Relaxed structures from a DFT study of gaseous Mo(PhEt)2; name: bis(ethylbenzene)molybdenum

They can include metastable forms and fragments. An ion may have rearranged or come apart. Learned potentials proposed many of the starting structures.

The cation of Mo(PhEt)2 (16 C, 20 H and 1 Mo atoms, charge +1, doublet), relaxed in ωB97X-D3(BJ):
37
pbc="F F F"
Mo 0.6 0.761 -0.651
C 1.537 -2.358 2.813
C 0.591 -1.64 1.844
C 1.332 -0.647 0.983
C 1.519 0.699 1.416
C 2.257 1.626 0.631
C 2.82 1.216 -0.608
C 2.648 -0.123 -1.051
C 1.909 -1.043 -0.26
H 0.983 -3.078 3.432
H 2.321 -2.908 2.269
H 2.034 -1.641 3.486
H -0.197 -1.114 2.404
H 0.087 -2.373 1.195
H 1.06 1.028 2.351
H 2.36 2.66 0.963
H 3.357 1.934 -1.23
H 3.052 -0.435 -2.016
H 1.75 -2.061 -0.622
C -3.916 -0.663 -0.232
C -2.435 -0.697 0.159
C -1.626 0.275 -0.663
C -1.451 1.626 -0.237
C -0.729 2.557 -1.031
C -0.167 2.148 -2.271
C -0.338 0.808 -2.713
C -1.062 -0.117 -1.913
H -4.493 -1.376 0.375
H -4.345 0.339 -0.079
H -4.053 -0.93 -1.292
H -2.029 -1.711 0.021
H -2.319 -0.45 1.226
H -1.851 1.936 0.73
H -0.576 3.576 -0.672
H 0.417 2.851 -2.866
H 0.115 0.48 -3.65
H -1.161 -1.154 -2.241
